Relaxed point defects in SnS2 (Fd-3m)

Each is one defect in a periodic cell, named by the atoms that it adds and removes. Nearby atoms may have rearranged, and its site needn't be the most stable one. Unless it was free, the lattice is the bulk crystal's, which may come from another functional.

One interstitial Fe atom (FeS32Sn16, atomic moments summing to 2.3 μB), loosely relaxed in r2SCAN:
49
Lattice="0 10.4399 0 -10.4399 0 0 0 0 10.4399" pbc="T T T"
Sn -10.436 0.005 -0.001
S -7.853 0.027 0.037
S -10.414 2.587 0.035
S -2.643 5.257 0.033
S -5.182 7.797 0.035
S -10.411 0.026 2.58
S -5.25 -0.001 2.641
S -7.851 2.587 2.627
S -2.604 2.649 2.629
Sn -0.046 2.6 2.608
Sn -2.554 5.225 2.606
S -0.003 5.188 2.644
S -5.185 5.257 2.574
S -7.793 7.833 2.627
S -2.644 7.798 2.574
Sn -5.217 7.889 2.608
Sn -7.838 10.392 2.61
Fe -6.506 3.934 3.899
S -2.645 0.026 5.245
S -5.236 2.586 5.244
Sn -2.587 2.61 5.222
S -0.025 2.642 5.189
S -7.853 5.206 5.244
S -2.605 5.203 5.182
Sn -0.047 5.223 5.232
S -10.413 7.796 5.244
S -5.236 7.832 5.185
Sn -7.829 7.856 5.22
S -7.8 10.418 5.192
Sn -5.219 10.391 5.229
S -5.189 0.027 7.802
Sn -2.607 0.004 7.828
S -2.643 2.586 7.806
S -5.252 5.188 7.834
S -10.413 5.251 7.805
Sn -10.436 7.832 7.827
S -7.854 7.797 7.805
S -7.797 2.642 7.857
Sn -5.216 2.6 7.879
Sn -7.841 5.224 7.879
S -2.575 7.865 7.852
S -0.029 10.41 7.862
Sn -7.831 2.61 10.418
S -5.239 2.649 10.436
S -7.791 5.202 10.436
Sn -5.214 5.225 10.384
Sn -2.595 7.845 10.426
S -0.02 7.866 10.406
S -2.574 10.419 10.407

One interstitial Fe atom (FeS32Sn16, charge -2, atomic moments summing to 3.7 μB), relaxed in r2SCAN:
49
Lattice="0 10.4399 0 -10.4399 0 0 0 0 10.4399" pbc="T T T"
Fe -2.609 2.609 0
S -5.226 7.851 0.034
S -7.805 10.437 0.03
S -0.1 2.575 0.063
S -2.642 5.115 0.058
S -2.549 2.665 2.514
S -10.392 0.023 2.618
S -7.834 2.585 2.619
S -0.017 5.198 2.626
S -5.2 5.269 2.618
Sn -5.224 7.835 2.616
S -2.638 7.828 2.623
S -7.801 7.855 2.629
Sn -7.823 10.435 2.615
S -5.243 10.413 2.612
Sn -10.393 2.609 2.653
Sn -2.61 5.267 2.652
S -2.613 0.009 5.223
S -5.21 2.604 5.228
Sn -2.608 2.61 5.22
S -0.006 2.609 5.213
Sn -10.436 5.221 5.217
S -2.608 5.21 5.215
Sn -7.825 7.832 5.217
S -5.239 7.84 5.191
S -7.818 10.418 5.192
Sn -5.224 10.433 5.215
S -7.843 5.246 5.252
S -10.411 7.814 5.255
S -5.2 0.024 7.806
S -7.821 2.631 7.816
Sn -5.262 2.613 7.788
Sn -7.828 5.221 7.829
S -5.259 5.199 7.814
S -10.408 5.253 7.82
Sn -10.436 7.831 7.829
S -7.859 7.8 7.804
S -2.583 7.835 7.814
Sn -2.606 10.396 7.786
S -0.016 10.396 7.814
S -2.666 2.557 7.925
S -2.576 0.103 10.381
Sn -7.828 2.612 10.438
S -5.116 2.64 10.378
S -7.855 5.226 10.414
Sn -5.268 5.266 10.436
S -10.428 7.802 10.411
Sn -2.606 7.829 10.439
Sn -10.391 10.388 10.436

One interstitial Fe atom (FeS32Sn16, charge -1, atomic moments summing to 0.6 μB), loosely relaxed in r2SCAN:
49
Lattice="0 10.4399 0 -10.4399 0 0 0 0 10.4399" pbc="T T T"
S -7.861 0.026 0.049
S -2.612 5.256 0.033
S -5.187 7.829 0.035
S -10.416 2.583 0.05
S -10.397 0.045 2.583
S -7.816 2.628 2.626
S -2.598 2.639 2.619
Sn -0.036 2.616 2.617
S -5.221 5.223 2.622
Sn -2.575 5.22 2.603
S -0.02 5.19 2.617
S -7.797 7.844 2.621
S -2.644 7.8 2.586
Sn -5.22 7.872 2.602
Sn -7.819 10.409 2.62
S -5.241 10.423 2.614
Fe -6.503 3.93 3.906
S -5.25 2.631 5.227
Sn -2.596 2.609 5.208
S -0.03 2.616 5.191
S -7.805 5.193 5.221
S -2.605 5.195 5.184
Sn -0.033 5.216 5.221
Sn -7.833 7.847 5.211
S -5.245 7.83 5.18
S -7.826 10.411 5.198
Sn -5.228 10.403 5.217
S -2.635 0.027 5.256
S -10.417 7.81 5.252
S -5.17 0.036 7.809
S -2.635 2.576 7.793
S -5.249 5.187 7.848
S -10.407 5.265 7.812
S -7.864 7.81 7.797
Sn -0.002 7.84 7.831
Sn -2.594 10.435 7.836
S -0.016 10.417 7.84
S -7.796 2.64 7.859
Sn -5.214 2.608 7.877
Sn -7.833 5.227 7.871
S -2.582 7.853 7.852
Sn -7.826 2.614 10.423
S -5.241 2.623 10.426
S -7.815 5.198 10.422
Sn -5.212 5.226 10.418
Sn -2.604 7.838 10.436
S -0.027 7.845 10.415
S -2.596 10.415 10.421
Sn -0.01 10.432 10.433

One interstitial Fe atom (FeS32Sn16, charge +1, atomic moments summing to 2.9 μB), loosely relaxed in r2SCAN:
49
Lattice="0 10.4399 0 -10.4399 0 0 0 0 10.4399" pbc="T T T"
S -7.858 0.043 0.043
S -10.4 2.579 0.042
S -2.646 5.254 0.035
S -5.187 7.794 0.037
S -10.399 0.043 2.577
S -7.866 2.576 2.585
Sn -0.046 2.61 2.611
Sn -2.556 5.227 2.603
S -0.004 5.189 2.645
S -5.18 5.257 2.575
S -7.792 7.838 2.649
S -2.647 7.795 2.577
Sn -5.215 7.88 2.605
Sn -7.832 10.394 2.611
S -2.604 2.649 2.657
S -5.252 10.431 2.65
Fe -6.52 3.925 3.906
S -2.642 0.034 5.244
Sn -2.57 2.6 5.231
S -0.016 2.644 5.188
S -2.602 5.175 5.18
Sn -0.044 5.222 5.224
S -5.259 7.845 5.183
Sn -7.835 7.873 5.225
S -7.789 10.427 5.189
Sn -5.212 10.4 5.23
S -5.198 2.581 5.251
S -7.864 5.246 5.255
S -10.401 7.791 5.252
S -5.198 0.033 7.798
Sn -2.61 0.004 7.829
S -7.788 2.644 7.845
S -2.643 2.588 7.797
S -5.255 5.181 7.842
S -10.402 5.252 7.792
S -7.856 7.791 7.791
Sn -0.001 7.837 7.835
Sn -5.212 2.601 7.872
Sn -7.835 5.222 7.876
S -2.577 7.866 7.858
S -0.034 10.412 7.856
Sn -7.833 2.609 10.398
S -5.257 2.647 10.426
S -7.792 5.185 10.432
Sn -5.214 5.226 10.393
Sn -2.602 7.838 10.433
S -0.028 7.858 10.411
S -2.58 10.414 10.406
Sn -0.003 10.435 10.432

One interstitial Fe atom (FeS32Sn16, charge +3, atomic moments summing to 4.4 μB), relaxed in r2SCAN:
49
Lattice="0 10.4399 0 -10.4399 0 0 0 0 10.4399" pbc="T T T"
S -5.26 2.651 0.009
S -7.79 5.18 0.009
Sn -2.607 7.833 -0.001
S -7.842 0.064 0.063
S -10.376 2.598 0.063
S -2.672 5.234 0.064
S -5.207 7.768 0.064
S -5.254 0.007 2.647
S -10.376 0.064 2.599
S -7.834 2.605 2.599
Sn -0.078 2.612 2.611
S -10.434 5.185 2.647
S -5.216 5.224 2.607
Sn -2.53 5.22 2.611
S -2.672 7.768 2.598
Sn -5.22 7.91 2.611
Sn -7.828 10.361 2.611
S -2.618 2.651 2.652
S -7.79 7.821 2.653
Fe -6.523 3.917 3.916
S -7.79 0.01 5.181
S -2.671 0.064 5.234
S -5.208 2.604 5.227
Sn -2.529 2.611 5.22
S -10.43 2.651 5.18
S -7.835 5.232 5.227
S -2.618 5.179 5.18
Sn -0.079 5.221 5.22
S -10.376 7.77 5.235
S -5.261 7.821 5.181
Sn -7.829 7.911 5.22
Sn -5.22 10.36 5.22
S -5.208 0.064 7.767
S -2.671 2.598 7.767
S -7.79 2.651 7.822
S -10.376 5.232 7.768
S -5.255 5.185 7.825
S -7.843 7.77 7.767
Sn -0.004 7.838 7.836
Sn -2.603 10.436 7.836
Sn -5.22 2.612 7.909
Sn -7.828 5.221 7.909
S -2.58 7.861 7.866
S -0.027 10.413 7.859
Sn -7.828 2.612 10.36
Sn -5.22 5.22 10.361
S -0.034 7.861 10.411
S -2.579 10.406 10.411
Sn -0.004 10.436 10.434

One interstitial Co atom (CoS32Sn16, charge +3), loosely relaxed in r2SCAN:
49
Lattice="0 10.4399 0 -10.4399 0 0 0 0 10.4399" pbc="T T T"
S -7.904 0.087 0.008
Sn -7.659 2.584 0.024
Co -2.565 2.603 0.01
S -2.674 5.04 0.015
S -2.605 2.636 2.302
S -7.898 2.604 2.52
S -5.216 5.262 2.546
S -2.615 7.779 2.502
S -10.433 0.05 2.553
Sn -0.036 2.615 2.566
Sn -2.658 5.199 2.622
S -0.087 5.181 2.619
S -7.788 7.869 2.618
Sn -5.221 7.853 2.598
Sn -7.861 10.427 2.625
S -5.271 10.425 2.609
S -0.071 2.647 5.145
Sn -5.236 0.006 5.181
S -5.096 2.621 5.237
S -2.6 5.145 5.169
Sn -10.417 5.265 5.186
S -7.862 5.256 5.238
S -10.404 7.824 5.222
Sn -7.807 7.847 5.21
S -5.218 7.879 5.161
S -7.805 10.439 5.183
S -2.631 0.118 5.276
Sn -2.559 2.642 5.422
S -5.208 0.063 7.771
Sn -5.277 2.627 7.78
Sn -7.876 5.242 7.805
S -5.289 5.189 7.849
S -0.001 5.281 7.771
S -7.863 7.809 7.8
Sn -10.42 7.865 7.779
S -7.821 2.628 7.928
S -2.603 7.875 7.911
Sn -2.652 10.423 7.857
S -0.08 10.434 7.863
S -2.677 2.593 8.012
Sn -0.041 0.04 10.428
S -2.611 0.304 10.418
S -0.287 2.611 10.436
S -5.054 2.673 10.383
S -7.828 5.118 10.419
Sn -5.277 5.277 10.419
Sn -2.565 7.643 10.419
S -5.098 7.824 10.427
S -0.074 7.901 10.396

One interstitial Co atom (CoS32Sn16, charge +1, atomic moments summing to 1.9 μB), loosely relaxed in r2SCAN:
49
Lattice="0 10.4399 0 -10.4399 0 0 0 0 10.4399" pbc="T T T"
Sn -7.815 2.625 0.02
S -2.635 5.265 0.026
S -5.175 7.805 0.026
S -7.851 0.056 0.061
S -10.384 2.59 0.061
S -10.407 0.033 2.577
S -5.255 0 2.647
Sn -0.039 2.604 2.63
S -2.603 2.66 2.634
Sn -2.549 5.235 2.596
S -0.001 5.185 2.648
S -5.181 5.26 2.566
S -7.78 7.838 2.635
S -2.635 7.805 2.568
Sn -5.205 7.892 2.596
Sn -7.836 10.402 2.63
S -7.847 2.594 2.654
Co -6.488 3.951 3.883
S -2.67 0.055 5.243
S -5.268 2.591 5.243
Sn -2.63 2.624 5.206
S -0.066 2.63 5.202
S -7.848 5.172 5.242
S -2.606 5.197 5.171
Sn -0.043 5.201 5.229
S -10.386 7.77 5.242
Sn -7.816 7.81 5.207
S -5.244 7.832 5.171
S -7.811 10.374 5.202
Sn -5.239 10.396 5.228
S -5.184 0.033 7.799
Sn -2.594 0.004 7.829
S -2.671 2.589 7.776
S -5.255 5.186 7.83
S -10.408 5.255 7.8
Sn -10.436 7.845 7.828
S -7.85 7.77 7.777
S -0.012 10.428 7.845
S -7.812 2.629 7.897
Sn -5.24 2.604 7.874
Sn -7.837 5.201 7.873
S -2.575 7.864 7.856
Sn -10.437 0.003 10.427
S -5.243 2.659 10.436
S -7.78 5.197 10.435
Sn -5.204 5.235 10.377
Sn -2.592 7.848 10.425
S -0.023 7.864 10.407
S -2.577 10.417 10.408

One interstitial Co atom (CoS32Sn16, charge -1), relaxed in r2SCAN:
49
Lattice="0 10.4399 0 -10.4399 0 0 0 0 10.4399" pbc="T T T"
S -7.865 0.041 0.033
S -10.399 2.575 0.034
Sn -5.223 5.217 0.001
S -2.635 5.25 0.026
S -5.19 7.804 0.025
Sn -2.613 7.827 0.006
S -10.404 0.036 2.567
S -7.791 2.648 2.647
S -2.574 2.628 2.639
Sn -0.003 2.619 2.622
Sn -2.61 5.217 2.614
S -0.039 5.2 2.631
Sn -5.222 7.832 2.614
S -2.634 7.806 2.583
S -7.812 7.865 2.639
Sn -7.821 10.436 2.621
S -5.24 10.402 2.631
S -5.262 5.179 2.653
Co -6.519 3.921 3.91
S -5.257 2.648 5.183
Sn -2.603 2.619 5.213
S -0.037 2.628 5.203
S -7.791 5.184 5.184
S -2.574 5.194 5.204
Sn -0.003 5.21 5.212
Sn -7.821 7.838 5.213
S -5.247 7.865 5.204
S -7.812 10.404 5.202
Sn -5.23 10.436 5.212
S -2.642 0.041 5.257
S -10.4 7.798 5.258
S -5.176 0.037 7.796
Sn -2.608 0.002 7.83
Sn -5.23 2.62 7.834
S -2.643 2.575 7.792
Sn -7.82 5.209 7.834
S -10.404 5.265 7.796
Sn -10.438 7.833 7.83
S -7.865 7.797 7.792
S -7.811 2.628 7.867
S -5.239 5.201 7.871
S -2.577 7.863 7.866
S -0.029 10.413 7.86
Sn -10.438 0.002 10.439
Sn -7.821 2.62 10.433
S -5.247 2.628 10.404
S -7.812 5.194 10.405
S -0.034 7.863 10.408
S -2.576 10.406 10.407

One interstitial Co atom (CoS32Sn16, atomic moments summing to 1.3 μB), loosely relaxed in r2SCAN:
49
Lattice="0 10.4399 0 -10.4399 0 0 0 0 10.4399" pbc="T T T"
S -7.844 0.058 0.047
Sn -7.808 2.626 0.012
S -2.609 5.259 0.03
S -5.179 7.838 0.033
S -10.379 2.595 0.065
S -10.419 0.04 2.594
S -5.266 0.003 2.638
S -2.604 2.649 2.621
Sn -0.042 2.604 2.631
Sn -2.549 5.229 2.599
S -0.001 5.177 2.624
S -5.183 5.275 2.589
S -7.783 7.833 2.629
S -2.644 7.805 2.576
Sn -5.21 7.902 2.594
Sn -7.846 10.402 2.62
S -7.845 2.598 2.654
Co -6.482 3.952 3.883
S -2.635 0.056 5.246
S -5.257 2.602 5.246
Sn -2.615 2.622 5.198
S -0.051 2.609 5.2
S -7.836 5.193 5.238
S -2.625 5.195 5.181
Sn -0.043 5.203 5.226
S -10.39 7.791 5.246
Sn -7.821 7.828 5.205
S -5.246 7.815 5.167
S -7.82 10.394 5.194
Sn -5.226 10.397 5.24
S -5.184 0.033 7.831
Sn -2.601 0 7.828
S -2.668 2.588 7.772
S -5.261 5.167 7.824
S -10.409 5.254 7.814
Sn -10.435 7.835 7.826
S -7.852 7.78 7.778
S -0.019 10.413 7.84
S -7.807 2.632 7.885
Sn -5.236 2.594 7.876
Sn -7.841 5.207 7.869
S -2.572 7.859 7.852
S -5.235 2.635 10.429
S -7.812 5.197 10.428
Sn -5.205 5.24 10.39
Sn -2.595 7.843 10.428
S -0.019 7.844 10.404
S -2.593 10.417 10.41
Sn 0 10.436 10.436

One interstitial Co atom (CoS32Sn16, charge +2, atomic moments summing to 2.7 μB), relaxed in r2SCAN:
49
Lattice="0 10.4399 0 -10.4399 0 0 0 0 10.4399" pbc="T T T"
Sn -2.609 7.832 0.001
S -7.851 0.059 0.052
S -10.383 2.592 0.05
S -2.668 5.244 0.059
S -5.197 7.776 0.055
S -10.385 0.054 2.59
S -7.84 2.6 2.594
Sn -0.041 2.615 2.61
S -5.201 5.236 2.592
Sn -2.557 5.217 2.62
S -0.003 5.189 2.636
S -2.662 7.777 2.588
Sn -5.222 7.878 2.614
Sn -7.824 10.397 2.614
S -5.249 10.429 2.641
S -2.593 2.643 2.655
S -7.796 7.844 2.652
Co -6.527 3.92 3.918
S -2.661 0.059 5.243
S -5.203 2.599 5.231
Sn -2.566 2.615 5.221
S -0.02 2.641 5.182
S -7.846 5.242 5.237
S -2.606 5.18 5.193
Sn -0.052 5.216 5.211
S -10.381 7.776 5.238
S -5.26 7.843 5.188
Sn -7.827 7.881 5.219
S -7.796 10.427 5.186
Sn -5.223 10.396 5.215
Sn -2.604 -0.001 7.837
S -5.2 0.054 7.776
S -2.657 2.593 7.775
S -10.381 5.24 7.773
S -5.245 5.188 7.836
S -7.846 7.777 7.773
Sn -0.001 7.836 7.832
S -7.789 2.642 7.853
Sn -5.217 2.614 7.873
Sn -7.82 5.217 7.884
S -2.579 7.862 7.869
S -0.025 10.414 7.857
Sn -7.829 2.614 10.398
S -5.263 2.642 10.423
S -7.803 5.18 10.437
Sn -5.229 5.216 10.389
S -0.036 7.86 10.41
S -2.584 10.403 10.413
Sn -0.006 10.438 10.435

One interstitial Ni atom (NiS32Sn16, charge +2, atomic moments summing to 1.8 μB), relaxed in r2SCAN:
49
Lattice="0 10.4399 0 -10.4399 0 0 0 0 10.4399" pbc="T T T"
Sn -7.802 2.638 0.002
S -5.242 2.653 0.007
S -7.787 5.198 0.006
S -2.645 5.267 0.036
S -5.173 7.796 0.036
S -7.841 0.079 0.078
S -10.361 2.6 0.078
S -10.396 0.044 2.59
Sn -0.057 2.605 2.638
S -2.615 2.652 2.634
Sn -2.541 5.231 2.6
S -5.184 5.257 2.572
S -7.788 7.826 2.634
S -2.645 7.795 2.565
Sn -5.209 7.899 2.6
Sn -7.835 10.383 2.639
S -5.259 0.007 2.653
S -7.844 2.596 2.654
S -10.433 5.181 2.653
Ni -6.493 3.947 3.888
S -2.686 0.077 5.232
S -5.265 2.593 5.239
Sn -2.612 2.635 5.195
S -0.056 2.627 5.205
S -7.846 5.175 5.239
S -2.616 5.196 5.179
Sn -0.059 5.194 5.229
S -10.364 7.754 5.232
Sn -7.805 7.828 5.195
S -5.244 7.824 5.178
S -7.813 10.383 5.205
Sn -5.247 10.381 5.229
S -5.2 0.042 7.79
Sn -2.601 0.007 7.826
S -2.686 2.6 7.753
S -10.398 5.239 7.79
S -5.26 5.18 7.823
Sn -10.433 7.838 7.825
S -7.84 7.754 7.753
S -2.57 7.87 7.847
S -0.019 10.42 7.849
S -7.813 2.627 7.886
Sn -5.247 2.603 7.89
Sn -7.836 5.193 7.89
Sn -10.434 0.006 10.431
Sn -5.209 5.232 10.371
Sn -2.585 7.855 10.418
S -0.014 7.868 10.402
S -2.572 10.426 10.403

One interstitial Ni atom (NiS32Sn16, charge +4), relaxed in r2SCAN:
49
Lattice="0 10.4399 0 -10.4399 0 0 0 0 10.4399" pbc="T T T"
S -5.221 2.681 0.011
S -7.755 5.215 0.014
S -2.633 5.269 0.028
S -5.174 7.806 0.027
S -7.809 0.106 0.096
S -10.33 2.63 0.1
S -5.263 0.028 2.648
S -10.382 0.06 2.586
Sn -0.078 2.609 2.647
S -2.621 2.683 2.611
S -10.412 5.181 2.647
S -5.214 5.219 2.617
Sn -2.502 5.261 2.574
S -7.754 7.817 2.616
S -2.629 7.809 2.563
Sn -5.175 7.938 2.572
Sn -7.836 10.36 2.643
S -7.798 2.641 2.719
Ni -6.481 3.961 3.866
S -2.707 0.115 5.2
S -0.049 2.63 5.201
S -5.322 2.652 5.18
Sn -2.594 2.672 5.163
S -7.792 5.113 5.185
S -2.617 5.225 5.15
Sn -0.073 5.185 5.217
S -10.328 7.733 5.199
Sn -7.773 7.843 5.17
S -5.219 7.824 5.15
S -7.811 10.391 5.199
Sn -5.255 10.37 5.218
S -2.707 2.632 7.721
S -7.807 7.734 7.723
S -10.435 0.005 7.828
Sn -2.58 0.026 7.805
S -5.195 0.065 7.766
S -10.377 5.245 7.766
S -5.26 5.183 7.804
Sn -10.411 7.86 7.802
S -2.55 7.888 7.83
S -7.811 2.631 7.88
Sn -5.256 2.612 7.905
Sn -7.831 5.187 7.909
Sn -5.178 5.26 10.336
Sn -10.414 0.028 10.413
S -2.554 0.005 10.384
Sn -7.775 2.661 10.428
S -10.439 7.89 10.381
Sn -2.576 7.867 10.407

One interstitial Ni atom (NiS32Sn16, charge +1, atomic moments summing to 1 μB), relaxed in r2SCAN:
49
Lattice="0 10.4399 0 -10.4399 0 0 0 0 10.4399" pbc="T T T"
Sn -10.429 0.012 0.009
S -2.642 5.259 0.02
S -5.182 7.797 0.02
S -7.839 0.071 0.068
S -10.368 2.602 0.069
S -10.376 0.063 2.601
S -7.817 2.622 2.638
S -2.583 2.636 2.636
Sn -0.017 2.63 2.638
S -5.209 5.23 2.574
Sn -2.591 5.214 2.597
S -0.031 5.203 2.649
Sn -5.226 7.846 2.598
S -2.654 7.785 2.575
S -7.804 7.858 2.635
Sn -7.809 10.423 2.637
S -5.235 10.406 2.647
Ni -6.49 3.951 3.93
S -5.225 2.568 5.218
Sn -2.609 2.607 5.201
S -0.045 2.645 5.205
S -7.872 5.215 5.22
S -2.62 5.18 5.177
Sn -0.062 5.22 5.227
Sn -7.833 7.831 5.202
S -5.26 7.821 5.178
S -7.797 10.394 5.205
Sn -5.221 10.379 5.226
S -2.654 0.037 5.253
S -10.403 7.787 5.253
S -5.189 0.022 7.793
Sn -2.601 0.004 7.836
Sn -5.231 2.593 7.85
S -2.665 2.586 7.767
S -5.269 5.172 7.815
S -10.419 5.252 7.794
Sn -10.437 7.841 7.837
S -7.855 7.775 7.768
S -7.8 2.64 7.868
Sn -7.847 5.209 7.852
S -2.573 7.868 7.867
S -0.019 10.423 7.87
Sn -7.807 2.632 10.439
S -5.246 2.657 10.419
S -7.782 5.194 10.421
Sn -5.207 5.232 10.376
Sn -2.599 7.842 10.436
S -0.025 7.873 10.415
S -2.567 10.416 10.415

One interstitial Ni atom (NiS32Sn16, charge +3, atomic moments summing to 2.5 μB), loosely relaxed in r2SCAN:
49
Lattice="0 10.4399 0 -10.4399 0 0 0 0 10.4399" pbc="T T T"
S -5.255 2.638 0.001
Sn -2.61 7.832 0.002
S -7.846 0.076 0.064
S -10.364 2.594 0.064
S -2.688 5.231 0.076
S -5.211 7.751 0.076
S -10.369 0.072 2.601
S -7.809 2.635 2.604
S -2.61 2.644 2.647
Sn -0.06 2.619 2.616
S -5.249 5.187 2.643
Sn -2.553 5.207 2.624
S -0.001 5.186 2.649
S -2.683 7.755 2.601
Sn -5.231 7.883 2.624
Sn -7.822 10.384 2.616
S -5.256 10.434 2.643
S -7.795 7.836 2.652
Ni -6.535 3.902 3.927
S -7.789 0.017 5.18
S -2.672 0.074 5.24
S -5.212 2.635 5.2
Sn -2.522 2.623 5.208
S -10.414 2.653 5.18
S -7.807 5.222 5.199
S -2.608 5.185 5.187
Sn -0.059 5.217 5.214
S -10.371 7.77 5.234
S -5.261 7.835 5.188
Sn -7.822 7.911 5.213
Sn -5.225 10.383 5.21
S -5.21 0.076 7.758
S -2.674 2.594 7.757
S -7.792 2.651 7.81
S -10.368 5.227 7.761
S -5.256 5.191 7.837
S -7.841 7.768 7.761
Sn -0.004 7.83 7.836
Sn -2.606 10.431 7.843
Sn -5.227 2.624 7.891
Sn -7.822 5.215 7.889
S -2.583 7.851 7.863
S -0.027 10.408 7.86
Sn -7.816 2.625 10.356
S -7.799 5.187 10.437
Sn -5.236 5.202 10.388
S -0.031 7.851 10.415
S -2.59 10.411 10.422
Sn -0.011 10.43 10.438

One interstitial Ni atom (NiS64Sn32), relaxed in r2SCAN:
97
Lattice="-10.4399 0 10.4399 0 10.4399 10.4399 -10.4399 10.4399 0" pbc="T T T"
Sn -5.221 5.22 0.002
S -2.577 2.642 2.644
Sn -0.006 2.618 2.618
Sn -2.611 5.22 2.612
S -5.187 5.251 2.578
Sn -5.221 7.83 2.612
S -7.802 7.867 2.644
Sn -7.822 10.435 2.619
S -10.397 10.478 2.576
Sn -10.44 5.222 5.222
S -2.574 5.187 5.189
Sn -0.004 5.21 5.21
Sn -7.834 7.828 5.224
S -5.253 7.866 5.192
Sn -15.659 10.44 5.222
S -7.802 10.41 5.191
Sn -5.228 10.435 5.213
Sn -13.053 13.047 5.224
S -10.471 13.078 5.195
S -5.193 2.576 5.252
S -7.864 5.249 5.255
S -10.412 7.798 5.251
S -13.082 10.469 5.253
Sn -7.832 5.222 7.83
S -10.408 5.25 7.798
Sn -10.441 7.83 7.831
S -7.86 7.798 7.802
Sn -13.052 10.441 7.831
Sn -2.608 10.437 7.832
S -15.63 10.47 7.799
S -5.185 10.478 7.789
Sn -15.659 13.049 7.83
S -13.081 13.019 7.802
Sn -5.227 13.058 7.837
Sn -7.82 15.65 7.835
S -10.393 15.69 7.785
Sn -10.44 18.269 7.831
S -7.799 2.644 7.862
S -5.254 5.189 7.867
S -13.02 7.864 7.861
S -2.58 7.86 7.86
S -10.475 10.409 7.865
S -7.805 13.079 7.863
Sn -7.821 2.619 10.433
S -7.802 5.196 10.407
Sn -5.23 5.21 10.436
Sn -13.05 7.832 10.44
Sn -2.609 7.829 10.44
S -10.47 7.863 10.41
S -13.018 10.411 10.408
Sn -10.44 10.441 10.443
S -2.578 10.408 10.408
Sn -0.001 10.437 10.439
Sn -7.834 13.047 10.444
S -15.685 13.078 10.41
S -5.253 13.081 10.408
S -7.799 15.627 10.404
S -10.469 18.299 10.411
S -10.402 2.572 10.477
S -13.084 5.252 10.476
S -15.631 7.797 10.474
S -5.185 7.786 10.481
S -18.304 10.479 10.483
S -7.862 10.469 10.474
S -10.412 13.02 10.472
S -13.095 15.691 10.486
S -13.083 7.796 13.021
Sn -7.832 10.44 13.05
S -10.408 10.47 13.021
Sn -10.44 13.049 13.049
S -7.861 13.016 13.023
S -13.091 18.224 13.016
S -10.473 5.194 13.08
Sn -5.23 7.832 13.059
S -7.805 7.863 13.075
S -15.69 10.412 13.079
S -5.254 10.404 13.084
S -18.251 13.069 13.066
S -13.021 13.079 13.075
S -15.679 15.639 13.068
Sn -13.047 15.65 13.06
S -10.477 15.629 13.084
Ni -16.959 14.348 14.352
Sn -7.819 7.834 15.649
S -7.797 10.406 15.626
S -15.676 13.069 15.643
S -10.472 13.084 15.629
S -18.25 15.641 15.642
S -13.019 15.636 15.631
S -15.684 18.302 15.634
S -10.398 7.785 15.695
S -13.091 10.479 15.695
Sn -13.043 13.059 15.652
S -13.087 13.012 18.233
S -18.303 18.224 18.228
S -10.471 10.408 18.302
S -15.69 15.634 18.303
